Relaxed crystal structures

HfW2O6 (P42/mnm), relaxed in r2SCAN:
{"group": "P4_2/mnm", "cell": {"a": 4.938, "c": 8.585}, "sites": [["Hf", "2a", 0, 0, 0], ["W", "4e", 0, 0, 0.3539], ["O", "4f", 0.2827, 0.2827, 0], ["O", "8j", 0.2902, 0.2902, 0.3244]]}

Hf2WO6 (Cmmm), relaxed in r2SCAN:
{"group": "Cmmm", "cell": {"a": 6.805, "b": 6.978, "c": 9.237}, "sites": [["Hf", "2a", 0, 0, 0], ["Hf", "2c", 0.5, 0, 0.5], ["W", "4k", 0, 0, 0.356], ["Hf", "4l", 0, 0.5, 0.1688], ["O", "4g", 0.3051, 0, 0], ["O", "4j", 0, 0.2121, 0.5], ["O", "8o", 0.294, 0, 0.336], ["O", "8n", 0, 0.1934, 0.1773]]}

PuHf2O6 (P21/c), relaxed in r2SCAN:
{"group": "P2_1/c", "cell": {"a": 8.573, "b": 5.214, "c": 5.348, "beta": 113.61}, "sites": [["Pu", "2b", 0.5, 0, 0], ["Hf", "4e", 0.1755, 0.0243, 0.2798], ["O", "4e", 0.0361, 0.3079, 0.3778], ["O", "4e", 0.3037, 0.7495, 0.6051], ["O", "4e", 0.3425, 0.2475, 0.6534]]}

Hf2GeO6 (P-1), relaxed in r2SCAN:
{"group": "P-1", "cell": {"a": 5.91, "b": 5.083, "c": 7.671, "alpha": 84.72, "beta": 111.78, "gamma": 71.62}, "sites": [["Ge", "2i", 0.2184, 0.6846, 0.9265], ["Hf", "2i", 0.4926, 0.0081, 0.2681], ["Hf", "2i", 0.8568, 0.3801, 0.6295], ["O", "2i", 0.234, 0.7987, 0.1413], ["O", "2i", 0.9002, 0.6619, 0.8033], ["O", "2i", 0.1461, 0.9683, 0.7305], ["O", "2i", 0.4207, 0.3051, 1.0181], ["O", "2i", 0.5582, 0.2256, 0.4842], ["O", "2i", 0.7813, 0.6071, 0.3681]]}

Hf2SiO6 (P-1), relaxed in r2SCAN:
{"group": "P-1", "cell": {"a": 5.78, "b": 5.079, "c": 7.627, "alpha": 83.81, "beta": 112.71, "gamma": 72.54}, "sites": [["Si", "2i", 0.231, 0.6866, 0.9313], ["Hf", "2i", 0.485, 0.0157, 0.265], ["Hf", "2i", 0.8642, 0.3831, 0.639], ["O", "2i", 0.2364, 0.7901, 0.131], ["O", "2i", 0.9211, 0.6661, 0.8111], ["O", "2i", 0.1542, 0.9652, 0.7482], ["O", "2i", 0.414, 0.3265, 0.0161], ["O", "2i", 0.5618, 0.2256, 0.4841], ["O", "2i", 0.7764, 0.6158, 0.3711]]}

Ac2NiHfO6 (P21/c), relaxed in r2SCAN:
{"group": "P2_1/n", "cell": {"a": 5.777, "b": 5.768, "c": 8.148, "beta": 90.14}, "sites": [["Ni", "2a", 0, 0, 0], ["Hf", "2d", 0, 0, 0.5], ["Ac", "4e", 0.4942, 0.0268, 0.2512], ["O", "4e", 0.5723, 0.4856, 0.2487], ["O", "4e", 0.2209, 0.2817, 0.0378], ["O", "4e", 0.2181, 0.2796, 0.4608]]}
